Relaxed surfaces of ZnV7O17 (P-1)

Miller indices refer to the conventional cell with roughly a = 8.3 Å, b = 10.2 Å, c = 10.6 Å, alpha = 61.1°, beta = 67.8°, gamma = 90.0°. A slab's termination, or an adsorbate's site, needn't be the most stable one. Unless it was free, the lattice is the bulk crystal's, which may come from another functional.

A (001) slab with OH added as an adsorbate (1 H, 69 O, 28 V and 4 Zn atoms, net moment 1 μB), relaxed in r2SCAN with the first 29 atoms held:
102
Lattice="8.2242 0 0 -0.0345 10.2406 0 0 0 31.7795" pbc="T T F"
O 5.519 5.839 6.054
V 5.503 5.89 7.616
O 2.771 9.765 7.902
O 1.259 4.639 7.998
O 5.386 2.037 8.058
O 3.989 7.138 8.094
O 6.818 7.225 8.073
O 6.741 4.512 8.21
O 4.029 4.647 8.159
O 8.142 2.079 8.253
O 8.083 9.773 8.306
O 1.307 7.348 8.418
O 5.421 9.602 8.392
V 3.937 8.855 8.623
Zn 1.489 0.775 8.68
V 6.684 0.804 8.725
V 8.182 3.8 8.653
V 2.556 5.889 8.7
O 2.759 2.281 8.756
V 4.227 3.005 8.819
V 8.062 8.066 8.782
O 6.64 0.943 10.33
O 2.569 5.75 10.281
O 3.568 8.819 10.342
O 0.101 3.938 10.398
O 4.681 3.113 10.522
O 7.851 8.04 10.531
O 1.385 0.582 10.694
O 5.553 6.087 10.657
V 8.186 3.813 12.141
V 3.911 8.845 12.075
V 4.167 3.021 12.211
V 5.515 5.957 12.234
V 1.418 0.807 12.31
O 2.675 2.296 12.263
V 8.085 8.067 12.269
O 5.385 9.524 12.288
Zn 6.609 0.827 12.359
O 8.153 2.11 12.533
O 6.724 4.494 12.592
O 1.332 7.323 12.596
O 4.025 7.183 12.72
O 4.042 4.724 12.796
O 8.144 9.747 12.771
O 2.75 9.79 12.814
O 1.239 4.622 12.858
O 6.822 7.19 12.948
O 5.243 2.077 13.03
V 2.546 5.965 13.22
O 1.473 1.18 14.459
O 2.534 6.067 14.818
V 1.388 1.254 16.056
O 6.836 5.174 16.348
O 5.314 10.234 16.317
O 8.088 2.489 16.442
O 1.135 7.645 16.43
O 8.132 0.026 16.515
O 2.674 2.584 16.538
O 3.997 7.698 16.604
O 5.423 2.7 16.703
O 2.566 10.114 16.651
O 3.992 5.076 16.838
V 6.645 1.242 17.032
O 1.221 4.921 16.951
V 2.5 6.387 16.962
V 4.036 9.389 17.014
V 7.955 4.195 17.052
V 3.98 3.382 17.215
O 6.776 7.93 17.218
V 0.034 8.623 17.22
Zn 5.54 6.381 17.311
O 6.635 1.106 18.612
O 2.496 6.598 18.577
O 7.49 4.055 18.752
O 4.245 9.522 18.763
O 0.565 8.739 18.898
O 1.407 1.466 19.028
O 3.92 3.231 18.975
O 5.425 6.212 19.239
V 8.028 4.14 20.426
O 1.303 4.8 20.45
V 4.072 9.394 20.491
V 1.393 1.302 20.603
Zn 2.495 6.363 20.566
O 6.809 7.906 20.643
V 0.077 8.594 20.59
V 4.022 3.37 20.71
V 5.576 6.398 20.922
O 3.963 7.751 20.884
O 2.62 10.102 20.915
O 8.133 2.488 21.147
O 3.989 5.019 21.148
O 8.168 0.071 21.195
O 5.509 2.636 21.196
O 6.972 5.124 21.24
O 2.722 2.504 21.328
O 1.152 7.598 21.342
O 5.385 10.225 21.275
V 6.656 1.262 21.644
O 5.466 6.735 22.708
O 6.702 1.292 23.201
H 4.88 7.285 23.232

A (001) slab with O added as an adsorbate (69 O, 28 V and 4 Zn atoms), relaxed in r2SCAN with the first 29 atoms held:
101
Lattice="8.2242 0 0 -0.0345 10.2406 0 0 0 31.7795" pbc="T T F"
O 5.519 5.839 6.054
V 5.503 5.89 7.616
O 2.771 9.765 7.902
O 1.259 4.639 7.998
O 5.386 2.037 8.058
O 3.989 7.138 8.094
O 6.818 7.225 8.073
O 6.741 4.512 8.21
O 4.029 4.647 8.159
O 8.142 2.079 8.253
O 8.083 9.773 8.306
O 1.307 7.348 8.418
O 5.421 9.602 8.392
V 3.937 8.855 8.623
Zn 1.489 0.775 8.68
V 6.684 0.804 8.725
V 8.182 3.8 8.653
V 2.556 5.889 8.7
O 2.759 2.281 8.756
V 4.227 3.005 8.819
V 8.062 8.066 8.782
O 6.64 0.943 10.33
O 2.569 5.75 10.281
O 3.568 8.819 10.342
O 0.101 3.938 10.398
O 4.681 3.113 10.522
O 7.851 8.04 10.531
O 1.385 0.582 10.694
O 5.553 6.087 10.657
V 8.187 3.814 12.141
V 3.913 8.845 12.074
V 4.167 3.022 12.211
V 5.515 5.956 12.233
V 1.419 0.808 12.309
O 2.674 2.299 12.263
V 8.084 8.067 12.269
O 5.387 9.524 12.288
Zn 6.609 0.829 12.356
O 8.155 2.111 12.537
O 6.724 4.493 12.591
O 1.331 7.325 12.596
O 4.026 7.183 12.72
O 4.042 4.725 12.8
O 8.144 9.746 12.771
O 2.752 9.79 12.811
O 1.239 4.625 12.861
O 5.242 2.077 13.031
O 6.822 7.188 12.951
V 2.545 5.968 13.223
O 1.485 1.17 14.459
O 2.534 6.079 14.82
V 1.444 1.256 16.056
O 6.955 5.149 16.302
O 5.387 0.026 16.355
O 1.199 7.65 16.445
O 8.173 0.035 16.509
O 8.162 2.495 16.49
O 2.755 2.588 16.45
O 4.046 7.713 16.596
O 2.61 10.124 16.665
O 5.488 2.727 16.773
O 4.059 5.111 16.763
O 1.314 4.908 16.984
V 2.57 6.405 16.979
V 4.082 9.404 17.042
V 6.7 1.254 17.065
V 8.045 4.196 17.08
Zn 5.615 6.382 17.108
V 4.014 3.415 17.18
O 6.819 7.928 17.155
V 0.075 8.631 17.2
O 6.697 1.097 18.64
O 2.555 6.596 18.603
O 7.575 4.129 18.802
O 4.278 9.499 18.784
O 3.821 3.323 18.919
O 0.568 8.761 18.882
O 1.432 1.465 19.015
O 5.538 6.122 19.072
V 8.025 4.161 20.49
O 6.719 7.973 20.547
V 4.086 9.424 20.529
V 1.424 1.306 20.593
Zn 2.475 6.46 20.615
V 0.016 8.643 20.555
V 3.994 3.426 20.665
O 1.216 4.919 20.657
V 5.453 6.476 20.682
O 2.605 10.098 20.924
O 4.037 7.713 20.999
O 8.187 2.536 21.131
O 5.445 2.69 21.059
O 3.99 5.127 21.099
O 8.187 0.081 21.184
O 2.703 2.561 21.306
O 1.08 7.642 21.325
O 5.316 10.238 21.289
O 6.748 5 21.363
V 6.679 1.32 21.684
O 6.473 6.015 22.274
O 6.687 1.408 23.243

A (001) slab with O added as an adsorbate (69 O, 28 V and 4 Zn atoms, net moment 2 μB), relaxed in r2SCAN with the first 29 atoms held:
101
Lattice="8.2242 0 0 -0.0345 10.2406 0 0 0 31.7795" pbc="T T F"
O 5.519 5.839 6.054
V 5.503 5.89 7.616
O 2.771 9.765 7.902
O 1.259 4.639 7.998
O 5.386 2.037 8.058
O 3.989 7.138 8.094
O 6.818 7.225 8.073
O 6.741 4.512 8.21
O 4.029 4.647 8.159
O 8.142 2.079 8.253
O 8.083 9.773 8.306
O 1.307 7.348 8.418
O 5.421 9.602 8.392
V 3.937 8.855 8.623
Zn 1.489 0.775 8.68
V 6.684 0.804 8.725
V 8.182 3.8 8.653
V 2.556 5.889 8.7
O 2.759 2.281 8.756
V 4.227 3.005 8.819
V 8.062 8.066 8.782
O 6.64 0.943 10.33
O 2.569 5.75 10.281
O 3.568 8.819 10.342
O 0.101 3.938 10.398
O 4.681 3.113 10.522
O 7.851 8.04 10.531
O 1.385 0.582 10.694
O 5.553 6.087 10.657
V 8.188 3.818 12.141
V 3.906 8.846 12.076
V 4.165 3.021 12.21
V 5.513 5.959 12.233
V 1.414 0.809 12.309
O 2.673 2.296 12.268
V 8.086 8.064 12.269
O 5.377 9.527 12.292
Zn 6.605 0.828 12.355
O 8.148 2.115 12.523
O 6.727 4.499 12.592
O 1.33 7.319 12.614
O 4.021 7.183 12.721
O 4.041 4.725 12.796
O 8.137 9.745 12.764
O 2.744 9.791 12.816
O 1.242 4.624 12.867
O 6.818 7.193 12.946
O 5.243 2.08 13.03
V 2.551 5.964 13.237
O 1.42 1.174 14.444
O 2.565 6.057 14.84
V 1.374 1.184 16.043
O 5.338 10.13 16.316
O 6.812 5.121 16.436
O 8.064 2.409 16.45
O 2.666 2.492 16.549
O 1.112 7.546 16.468
O 2.564 10.007 16.478
O 8.098 10.169 16.534
O 5.414 2.6 16.723
O 4.025 7.627 16.772
O 1.211 4.823 16.943
O 4.003 4.998 16.882
V 6.644 1.15 17.044
V 2.506 6.284 16.983
V 4.013 9.353 17.009
V 7.941 4.11 17.073
V 3.973 3.291 17.236
V 0.06 8.547 17.281
Zn 5.535 6.289 17.497
O 6.815 7.836 17.458
O 6.644 1.009 18.622
O 2.477 6.46 18.599
O 4.065 9.779 18.72
O 7.48 3.951 18.785
O 0.757 8.699 18.912
O 1.361 1.392 19
O 3.912 3.143 18.978
O 5.385 5.986 19.448
O 1.441 4.546 20.237
V 8.154 4.02 20.399
V 3.929 9.463 20.435
Zn 2.77 6.19 20.547
V 1.355 1.204 20.579
O 3.983 7.857 20.592
V 0.442 8.599 20.62
V 4.028 3.187 20.734
O 7.073 7.972 20.654
V 6.123 6.452 20.919
O 2.3 9.814 20.912
O 8.142 0.038 21.23
O 8.194 2.434 21.192
O 5.63 2.646 21.175
O 2.849 2.12 21.311
O 3.756 4.698 21.324
O 7.341 5.199 21.339
O 1.331 7.386 21.289
O 5.28 10.233 21.259
V 6.624 1.177 21.645
O 5.267 6.558 22.251
O 6.634 1.208 23.201

A (001) slab with O2H added as an adsorbate (1 H, 70 O, 28 V and 4 Zn atoms, net moment 1 μB), relaxed in r2SCAN with the first 29 atoms held:
103
Lattice="8.2242 0 0 -0.0345 10.2406 0 0 0 31.7795" pbc="T T F"
O 5.519 5.839 6.054
V 5.503 5.89 7.616
O 2.771 9.765 7.902
O 1.259 4.639 7.998
O 5.386 2.037 8.058
O 3.989 7.138 8.094
O 6.818 7.225 8.073
O 6.741 4.512 8.21
O 4.029 4.647 8.159
O 8.142 2.079 8.253
O 8.083 9.773 8.306
O 1.307 7.348 8.418
O 5.421 9.602 8.392
V 3.937 8.855 8.623
Zn 1.489 0.775 8.68
V 6.684 0.804 8.725
V 8.182 3.8 8.653
V 2.556 5.889 8.7
O 2.759 2.281 8.756
V 4.227 3.005 8.819
V 8.062 8.066 8.782
O 6.64 0.943 10.33
O 2.569 5.75 10.281
O 3.568 8.819 10.342
O 0.101 3.938 10.398
O 4.681 3.113 10.522
O 7.851 8.04 10.531
O 1.385 0.582 10.694
O 5.553 6.087 10.657
V 8.185 3.812 12.142
V 3.915 8.844 12.075
V 4.167 3.022 12.212
V 5.515 5.956 12.234
V 1.419 0.807 12.311
O 2.673 2.3 12.26
V 8.084 8.066 12.27
O 5.389 9.522 12.286
Zn 6.609 0.827 12.362
O 8.153 2.109 12.535
O 6.721 4.49 12.59
O 1.332 7.325 12.592
O 4.027 7.183 12.719
O 4.042 4.724 12.799
O 8.145 9.745 12.772
O 2.755 9.791 12.811
O 1.236 4.624 12.86
O 5.24 2.074 13.031
O 6.823 7.186 12.95
V 2.545 5.967 13.219
O 1.485 1.17 14.453
O 2.532 6.078 14.814
V 1.426 1.254 16.052
O 5.381 0.016 16.33
O 6.913 5.165 16.284
O 8.17 0.033 16.531
O 8.135 2.492 16.451
O 2.721 2.586 16.494
O 1.177 7.654 16.454
O 4.032 7.707 16.575
O 5.461 2.716 16.729
O 2.601 10.122 16.652
O 4.034 5.093 16.79
V 6.684 1.253 17.048
V 8.01 4.199 17.046
O 1.28 4.92 16.969
V 2.546 6.399 16.974
V 4.072 9.398 17.018
Zn 5.589 6.389 17.124
V 4.005 3.399 17.197
O 6.802 7.939 17.163
V 0.062 8.628 17.228
O 6.671 1.111 18.625
O 2.554 6.607 18.589
O 7.523 4.086 18.739
O 4.267 9.505 18.761
O 3.888 3.284 18.95
O 0.544 8.725 18.922
O 1.411 1.481 19.032
O 5.497 6.216 19.1
V 8.007 4.184 20.433
O 1.266 4.881 20.495
V 4.082 9.414 20.502
V 1.401 1.327 20.609
Zn 2.475 6.423 20.599
V 0.053 8.614 20.614
V 4.008 3.411 20.693
V 5.517 6.414 20.738
O 6.785 7.898 20.684
O 4.012 7.728 20.913
O 2.621 10.125 20.912
O 8.142 2.543 21.144
O 5.459 2.674 21.148
O 4.024 5.101 21.127
O 8.186 0.082 21.204
O 6.89 5.146 21.207
O 5.364 10.228 21.241
O 2.703 2.561 21.328
O 1.149 7.655 21.384
V 6.68 1.305 21.663
O 5.475 6.775 22.799
O 6.688 1.335 23.225
O 6.701 6.92 23.39
H 6.461 7.131 24.309

A (001) slab with O2H added as an adsorbate (1 H, 70 O, 28 V and 4 Zn atoms, net moment 1 μB), relaxed in r2SCAN with the first 29 atoms held:
103
Lattice="8.2242 0 0 -0.0345 10.2406 0 0 0 31.7795" pbc="T T F"
O 5.519 5.839 6.054
V 5.503 5.89 7.616
O 2.771 9.765 7.902
O 1.259 4.639 7.998
O 5.386 2.037 8.058
O 3.989 7.138 8.094
O 6.818 7.225 8.073
O 6.741 4.512 8.21
O 4.029 4.647 8.159
O 8.142 2.079 8.253
O 8.083 9.773 8.306
O 1.307 7.348 8.418
O 5.421 9.602 8.392
V 3.937 8.855 8.623
Zn 1.489 0.775 8.68
V 6.684 0.804 8.725
V 8.182 3.8 8.653
V 2.556 5.889 8.7
O 2.759 2.281 8.756
V 4.227 3.005 8.819
V 8.062 8.066 8.782
O 6.64 0.943 10.33
O 2.569 5.75 10.281
O 3.568 8.819 10.342
O 0.101 3.938 10.398
O 4.681 3.113 10.522
O 7.851 8.04 10.531
O 1.385 0.582 10.694
O 5.553 6.087 10.657
V 8.187 3.812 12.141
V 3.915 8.843 12.074
V 4.168 3.021 12.212
V 5.516 5.955 12.234
V 1.42 0.805 12.31
O 2.675 2.296 12.266
V 8.085 8.066 12.269
O 5.388 9.522 12.287
Zn 6.611 0.826 12.359
O 8.156 2.109 12.537
O 6.724 4.491 12.59
O 1.334 7.324 12.589
O 4.027 7.182 12.719
O 4.042 4.723 12.8
O 8.145 9.745 12.772
O 2.754 9.789 12.812
O 1.239 4.623 12.86
O 6.824 7.186 12.948
O 5.245 2.076 13.029
V 2.545 5.968 13.217
O 1.476 1.159 14.458
O 2.526 6.087 14.813
V 1.386 1.259 16.053
O 5.332 0.018 16.307
O 6.855 5.186 16.261
O 8.089 2.501 16.406
O 1.117 7.669 16.43
O 8.115 0.04 16.508
O 2.671 2.602 16.494
O 5.419 2.729 16.647
O 3.985 7.722 16.574
O 2.558 10.129 16.686
O 3.984 5.102 16.826
O 1.228 4.945 16.944
V 6.632 1.27 17.001
V 7.96 4.214 16.998
V 2.496 6.419 16.957
V 4.035 9.4 17.016
O 6.739 7.936 17.143
V 3.976 3.398 17.176
Zn 5.553 6.358 17.246
V -0.006 8.633 17.203
O 6.611 1.149 18.581
O 2.496 6.666 18.567
O 7.451 4.085 18.679
O 4.273 9.508 18.77
O 3.92 3.212 18.93
O 0.46 8.74 18.907
O 1.369 1.501 18.983
O 5.462 6.221 19.18
V 7.992 4.199 20.357
O 1.261 4.878 20.375
V 4.068 9.449 20.495
V 1.363 1.354 20.56
Zn 2.436 6.442 20.56
V 0.009 8.651 20.604
V 3.987 3.422 20.663
O 6.721 7.985 20.753
V 5.496 6.498 20.852
O 3.953 7.799 20.931
O 2.61 10.168 20.865
O 3.922 5.082 21.022
O 8.105 2.549 21.101
O 6.946 5.189 21.145
O 8.146 0.131 21.179
O 5.475 2.71 21.19
O 5.397 0.07 21.264
O 2.68 2.571 21.281
O 1.107 7.678 21.351
V 6.634 1.356 21.63
O 5.404 6.451 22.715
O 6.696 1.389 23.186
O 5.358 5.29 23.511
H 6.222 5.328 23.949

A (001) slab with O2H added as an adsorbate (1 H, 70 O, 28 V and 4 Zn atoms, net moment 1 μB), relaxed in r2SCAN with the first 29 atoms held:
103
Lattice="8.2242 0 0 -0.0345 10.2406 0 0 0 31.7795" pbc="T T F"
O 5.519 5.839 6.054
V 5.503 5.89 7.616
O 2.771 9.765 7.902
O 1.259 4.639 7.998
O 5.386 2.037 8.058
O 3.989 7.138 8.094
O 6.818 7.225 8.073
O 6.741 4.512 8.21
O 4.029 4.647 8.159
O 8.142 2.079 8.253
O 8.083 9.773 8.306
O 1.307 7.348 8.418
O 5.421 9.602 8.392
V 3.937 8.855 8.623
Zn 1.489 0.775 8.68
V 6.684 0.804 8.725
V 8.182 3.8 8.653
V 2.556 5.889 8.7
O 2.759 2.281 8.756
V 4.227 3.005 8.819
V 8.062 8.066 8.782
O 6.64 0.943 10.33
O 2.569 5.75 10.281
O 3.568 8.819 10.342
O 0.101 3.938 10.398
O 4.681 3.113 10.522
O 7.851 8.04 10.531
O 1.385 0.582 10.694
O 5.553 6.087 10.657
V 8.187 3.813 12.14
V 3.915 8.844 12.073
V 4.167 3.022 12.211
V 5.516 5.956 12.233
V 1.42 0.807 12.309
O 2.673 2.299 12.261
V 8.083 8.067 12.269
O 5.389 9.522 12.288
Zn 6.609 0.828 12.357
O 8.155 2.11 12.538
O 6.724 4.491 12.591
O 1.331 7.325 12.591
O 4.026 7.183 12.719
O 4.042 4.725 12.801
O 8.145 9.746 12.772
O 2.754 9.79 12.811
O 1.238 4.625 12.86
O 5.241 2.076 13.029
O 6.822 7.187 12.951
V 2.545 5.969 13.218
O 1.493 1.169 14.457
O 2.529 6.086 14.815
V 1.468 1.277 16.054
O 5.423 0.054 16.319
O 6.979 5.183 16.265
O 2.772 2.619 16.43
O 8.21 0.059 16.547
O 8.186 2.521 16.463
O 1.215 7.688 16.46
O 4.068 7.737 16.539
O 5.51 2.751 16.71
O 2.648 10.155 16.66
O 4.084 5.134 16.756
V 6.723 1.285 17.045
O 1.33 4.942 16.998
V 2.592 6.434 16.961
Zn 5.63 6.413 17.042
V 4.12 9.425 17.006
V 8.06 4.224 17.054
O 6.824 7.962 17.101
V 4.046 3.433 17.152
V 0.082 8.649 17.222
O 6.698 1.148 18.622
O 2.612 6.647 18.578
O 4.335 9.501 18.743
O 7.548 4.13 18.751
O 3.895 3.317 18.894
O 0.511 8.709 18.932
O 1.451 1.499 18.998
O 5.594 6.244 19.052
V 8.039 4.22 20.434
O 1.291 4.916 20.483
V 4.13 9.439 20.49
V 1.46 1.35 20.578
V 4.047 3.444 20.639
Zn 2.521 6.466 20.586
V 0.075 8.644 20.638
V 5.543 6.455 20.667
O 6.801 7.927 20.787
O 4.087 7.734 20.925
O 2.65 10.128 20.871
O -0.008 2.596 21.112
O 5.506 2.748 21.063
O 4.068 5.15 21.066
O 5.406 0.028 21.223
O 0.024 0.112 21.194
O 2.76 2.583 21.296
O 6.929 5.204 21.279
O 1.189 7.681 21.384
V 6.729 1.357 21.66
H 6.878 5.523 22.889
O 5.507 6.717 22.94
O 6.721 1.436 23.222
O 6.405 6.037 23.614

A (001) slab (68 O, 28 V and 4 Zn atoms), relaxed in r2SCAN with the first 29 atoms held:
100
Lattice="8.2242 0 0 -0.0345 10.2406 0 0 0 31.7795" pbc="T T F"
O 5.519 5.839 6.054
V 5.503 5.89 7.616
O 2.771 9.765 7.902
O 1.259 4.639 7.998
O 5.386 2.037 8.058
O 3.989 7.138 8.094
O 6.818 7.225 8.073
O 6.741 4.512 8.21
O 4.029 4.647 8.159
O 8.142 2.079 8.253
O 8.083 9.773 8.306
O 1.307 7.348 8.418
O 5.421 9.602 8.392
V 3.937 8.855 8.623
Zn 1.489 0.775 8.68
V 6.684 0.804 8.725
V 8.182 3.8 8.653
V 2.556 5.889 8.7
O 2.759 2.281 8.756
V 4.227 3.005 8.819
V 8.062 8.066 8.782
O 6.64 0.943 10.33
O 2.569 5.75 10.281
O 3.568 8.819 10.342
O 0.101 3.938 10.398
O 4.681 3.113 10.522
O 7.851 8.04 10.531
O 1.385 0.582 10.694
O 5.553 6.087 10.657
V 8.186 3.812 12.141
V 3.917 8.844 12.073
V 4.167 3.022 12.211
V 5.516 5.955 12.233
V 1.421 0.807 12.309
O 2.674 2.3 12.26
V 8.082 8.067 12.268
O 5.391 9.521 12.286
Zn 6.61 0.829 12.358
O 8.157 2.109 12.54
O 6.723 4.49 12.59
O 1.331 7.326 12.587
O 4.028 7.183 12.719
O 4.043 4.725 12.802
O 8.147 9.746 12.774
O 2.756 9.79 12.81
O 1.237 4.625 12.859
O 5.241 2.075 13.029
O 6.823 7.185 12.954
V 2.544 5.97 13.214
O 1.504 1.166 14.46
O 2.524 6.093 14.81
V 1.487 1.288 16.056
O 7.011 5.182 16.243
O 5.433 0.076 16.321
O 2.794 2.634 16.408
O 8.212 2.534 16.471
O 1.24 7.71 16.463
O 4.074 7.754 16.498
O 0.002 0.077 16.554
O 5.532 2.77 16.689
O 4.097 5.149 16.729
O 2.665 10.174 16.681
Zn 5.644 6.431 16.914
V 6.738 1.305 17.044
O 1.357 4.959 17.008
V 2.609 6.452 16.961
O 6.829 7.978 16.986
V 4.137 9.433 17.003
V 4.066 3.448 17.131
V 8.087 4.236 17.06
V 0.08 8.656 17.2
O 6.702 1.171 18.62
O 2.646 6.674 18.577
O 7.577 4.147 18.749
O 4.363 9.461 18.741
O 3.917 3.323 18.873
O 5.614 6.315 18.94
O 0.428 8.678 18.93
O 1.464 1.505 18.994
V 8.028 4.254 20.453
O 1.271 4.978 20.52
V 5.57 6.454 20.546
V 4.157 9.433 20.491
V 1.475 1.368 20.574
V 4.07 3.458 20.617
Zn 2.544 6.483 20.591
V 0.061 8.644 20.65
O 6.803 7.893 20.88
O 2.688 10.15 20.86
O 4.112 5.179 21.018
O 4.138 7.726 20.966
O 0.001 2.612 21.112
O 5.512 2.744 21.052
O 5.437 0.031 21.198
O 0.041 0.12 21.179
O 6.867 5.218 21.213
O 2.771 2.619 21.276
O 1.229 7.734 21.369
V 6.749 1.369 21.652
O 6.732 1.423 23.214
